Relaxed structures: P4/mmm MnPt(110) on I4/mcm Zr2Ni(211)

3 cells of MnPt(110) on 1 of Zr2Ni(211), with [1-1-1] along [1-1-1]; the film is strained by +3.4% and −4.7% in the plane and +0.7% along its normal. The learned potential PET-MAD placed the film on the substrate, for up to three pairs of terminations. DFT then relaxed up to 6 Å on each side of the interface, with the rest of the substrate held and the rest of the film rigid, and the same atoms of each slab alone.

The interface (18 Mn, 10 Ni, 18 Pt and 20 Zr atoms), relaxed in r2SCAN+rVV10:
66
Lattice="5.259 0 0 -1.3507 8.1971 0 0 0 36" pbc="T T F"
Ni 1.9 7.766 6.54
Zr 0.637 3.438 6.722
Zr 0.615 0.078 7.043
Zr 3.179 5.47 7.05
Zr 3.197 2.168 7.449
Ni 0.505 5.888 7.544
Ni 4.528 4.052 8.871
Zr 1.929 7.822 9.078
Zr 0.639 1.715 9.462
Zr 1.899 4.481 9.54
Zr -0.733 6.596 9.921
Ni 3.26 2.169 10.168
Ni 1.954 0.291 11.428
Zr 4.588 4.066 11.645
Zr 1.93 6.166 12.04
Zr 4.584 0.727 12.079
Zr 1.926 2.828 12.474
Ni -0.705 6.618 12.682
Ni 3.258 4.731 13.974
Zr 1.965 0.311 14.201
Zr 4.596 2.386 14.562
Zr 0.618 5.206 14.568
Zr 3.223 7.292 15.024
Ni 1.986 2.823 15.21
Ni 0.686 0.948 16.579
Zr 3.246 4.738 16.812
Zr 0.748 6.819 17.144
Zr 3.235 1.512 17.178
Zr 0.55 3.547 17.246
Ni 3.428 7.262 17.694
Pt 1.212 0.293 19.267
Pt 2.054 5.596 19.338
Mn -0.595 5.615 19.414
Mn 1.804 2.898 19.538
Pt 4.362 2.883 19.453
Mn 3.822 0.16 19.593
Mn 3.21 4.273 21.447
Mn 0.942 7.027 21.375
Mn 0.158 1.531 21.455
Pt 2.767 1.531 21.538
Pt 0.581 4.307 21.467
Pt 3.603 6.975 21.478
Pt 1.238 0.157 23.496
Mn 3.873 0.161 23.499
Mn 1.664 2.92 23.495
Pt 4.301 2.908 23.491
Mn -0.537 5.63 23.492
Pt 2.087 5.649 23.481
Mn 0.135 1.535 25.513
Pt 2.764 1.535 25.513
Pt 0.561 4.268 25.513
Mn 3.191 4.268 25.513
Mn 0.987 7 25.513
Pt 3.617 7 25.513
Pt 1.236 0.169 27.525
Mn 3.866 0.169 27.525
Mn 1.663 2.901 27.525
Pt 4.292 2.901 27.525
Mn -0.54 5.634 27.525
Pt 2.089 5.634 27.525
Mn 0.135 1.535 29.537
Pt 2.764 1.535 29.537
Pt 0.561 4.268 29.537
Mn 3.191 4.268 29.537
Mn 0.987 7 29.537
Pt 3.617 7 29.537

The strained slab of P4/mmm MnPt(110) alone (18 Mn and 18 Pt atoms), relaxed in r2SCAN+rVV10:
36
Lattice="5.259 0 0 -1.3507 8.1971 0 0 0 24" pbc="T T F"
Mn 3.918 0.127 6.831
Mn 1.714 2.859 6.832
Mn -0.489 5.592 6.831
Pt 1.287 0.127 7.057
Pt 4.343 2.86 7.057
Pt 2.139 5.593 7.057
Mn 0.186 1.493 8.956
Pt 2.815 1.494 8.956
Pt 0.612 4.226 8.956
Mn 3.242 4.226 8.956
Mn 1.038 6.958 8.957
Pt 3.668 6.958 8.956
Pt 1.288 0.127 10.991
Mn 3.917 0.126 10.975
Mn 1.714 2.859 10.975
Pt 4.343 2.859 10.991
Mn -0.49 5.591 10.975
Pt 2.14 5.591 10.991
Mn 0.187 1.493 13.006
Pt 2.816 1.493 13.006
Pt 0.613 4.225 13.006
Mn 3.242 4.225 13.006
Mn 1.039 6.958 13.006
Pt 3.669 6.958 13.006
Pt 1.288 0.127 15.018
Mn 3.918 0.127 15.018
Mn 1.715 2.859 15.018
Pt 4.344 2.859 15.018
Mn -0.489 5.591 15.018
Pt 2.141 5.591 15.018
Mn 0.187 1.493 17.03
Pt 2.816 1.493 17.03
Pt 0.613 4.225 17.03
Mn 3.242 4.225 17.03
Mn 1.039 6.958 17.03
Pt 3.669 6.958 17.03

The interface (18 Mn, 10 Ni, 18 Pt and 20 Zr atoms), relaxed in r2SCAN+rVV10:
66
Lattice="5.259 0 0 -1.3507 8.1971 0 0 0 38.4" pbc="T T F"
Ni 4.344 1.471 7.248
Ni 1.888 7.75 8.281
Zr 0.573 3.38 8.474
Zr 0.614 0.15 8.796
Zr 3.201 5.499 8.841
Zr 3.198 2.138 9.324
Ni 0.538 5.9 9.306
Ni 4.523 4.052 10.634
Zr 1.939 7.776 10.904
Zr 0.627 1.705 11.307
Zr 1.891 4.488 11.341
Zr -0.734 6.577 11.711
Ni 3.249 2.171 11.999
Ni 1.954 0.291 13.237
Zr 4.588 4.066 13.454
Zr 1.93 6.166 13.849
Zr 4.584 0.727 13.888
Zr 1.91 2.839 14.259
Ni -0.718 6.64 14.476
Ni 3.268 4.768 15.72
Zr 1.923 0.266 16.033
Zr 4.585 2.347 16.347
Zr 0.586 5.178 16.34
Ni 2.066 2.916 16.89
Zr 3.188 7.309 16.887
Zr 3.293 4.652 18.504
Zr 3.062 1.268 18.832
Zr 0.57 6.561 18.872
Ni 0.389 0.663 18.998
Zr 0.612 3.302 18.96
Mn 2.868 7.554 20.83
Pt 2.149 4.955 21.009
Pt 4.477 2.194 21.061
Pt 0.195 7.811 21.143
Mn 1.865 2.266 21.243
Mn -0.473 4.966 21.166
Mn 0.334 0.907 23.126
Mn 3.351 3.618 23.088
Mn 1.171 6.357 23.102
Pt 3.779 6.389 23.13
Pt 2.998 0.865 23.172
Pt 0.715 3.645 23.172
Mn 1.856 2.252 25.141
Pt 4.481 2.27 25.169
Mn -0.362 5.015 25.159
Pt 2.274 4.991 25.151
Pt 0.068 7.722 25.158
Mn 2.701 7.719 25.177
Mn 0.317 0.893 27.185
Pt 2.946 0.893 27.185
Pt 0.743 3.626 27.185
Mn 3.372 3.626 27.185
Mn 1.169 6.358 27.185
Pt 3.799 6.358 27.185
Mn 1.845 2.259 29.197
Pt 4.474 2.259 29.197
Mn -0.359 4.992 29.197
Pt 2.271 4.992 29.197
Pt 0.068 7.724 29.197
Mn 2.697 7.724 29.197
Mn 0.317 0.893 31.209
Pt 2.946 0.893 31.209
Pt 0.743 3.626 31.209
Mn 3.372 3.626 31.209
Mn 1.169 6.358 31.209
Pt 3.799 6.358 31.209

The interface (18 Mn, 10 Ni, 18 Pt and 20 Zr atoms), relaxed in r2SCAN+rVV10:
66
Lattice="5.259 0 0 -1.3507 8.1971 0 0 0 38.4" pbc="T T F"
Zr 3.219 7.164 7.688
Zr 1.721 1.089 8.005
Zr 3.403 3.687 8.034
Ni 4.384 1.367 8.535
Zr 0.511 5.96 8.467
Ni 1.822 7.777 9.819
Zr 0.644 3.397 10.003
Zr 3.253 5.419 10.377
Zr 0.574 0.04 10.502
Zr 3.204 2.175 10.852
Ni 0.597 5.922 11.127
Ni 4.561 4.043 12.374
Zr 1.928 7.836 12.557
Zr 0.627 1.741 12.982
Zr 1.93 4.5 13.021
Zr -0.728 6.6 13.416
Ni 3.257 2.178 13.633
Ni 1.941 0.303 14.802
Zr 4.548 4.125 15.159
Zr 4.556 0.765 15.498
Zr 1.897 6.167 15.528
Zr 1.886 3.001 15.897
Ni -0.692 6.64 16.303
Zr 1.938 0.607 17.326
Ni 3.252 4.704 17.581
Zr 4.533 2.294 18.146
Zr 0.528 5.02 18.294
Zr 3.035 7.215 18.429
Ni 1.979 2.815 18.643
Ni 0.347 7.369 19.132
Pt 3.2 0.958 20.347
Mn 3.417 3.728 20.495
Mn 0.562 0.912 20.565
Pt 0.772 3.626 20.69
Pt 4.048 6.26 20.775
Mn 1.457 6.231 20.872
Mn 2.018 2.181 22.595
Pt 4.609 2.203 22.624
Mn 2.874 7.744 22.601
Pt 0.253 7.715 22.685
Mn -0.152 4.916 22.767
Pt 2.493 4.872 22.766
Mn 0.477 0.848 24.682
Pt 3.112 0.831 24.695
Pt 0.945 3.531 24.716
Mn 3.581 3.529 24.725
Mn 1.341 6.306 24.695
Pt 3.964 6.318 24.711
Mn 2.014 2.184 26.727
Pt 4.644 2.184 26.727
Mn -0.189 4.917 26.727
Pt 2.441 4.917 26.727
Pt 0.238 7.649 26.727
Mn 2.867 7.649 26.727
Mn 0.487 0.818 28.739
Pt 3.116 0.818 28.739
Pt 0.913 3.55 28.739
Mn 3.542 3.55 28.739
Mn 1.339 6.283 28.739
Pt 3.969 6.283 28.739
Mn 2.014 2.184 30.751
Pt 4.644 2.184 30.751
Mn -0.189 4.917 30.751
Pt 2.441 4.917 30.751
Pt 0.238 7.649 30.751
Mn 2.867 7.649 30.751
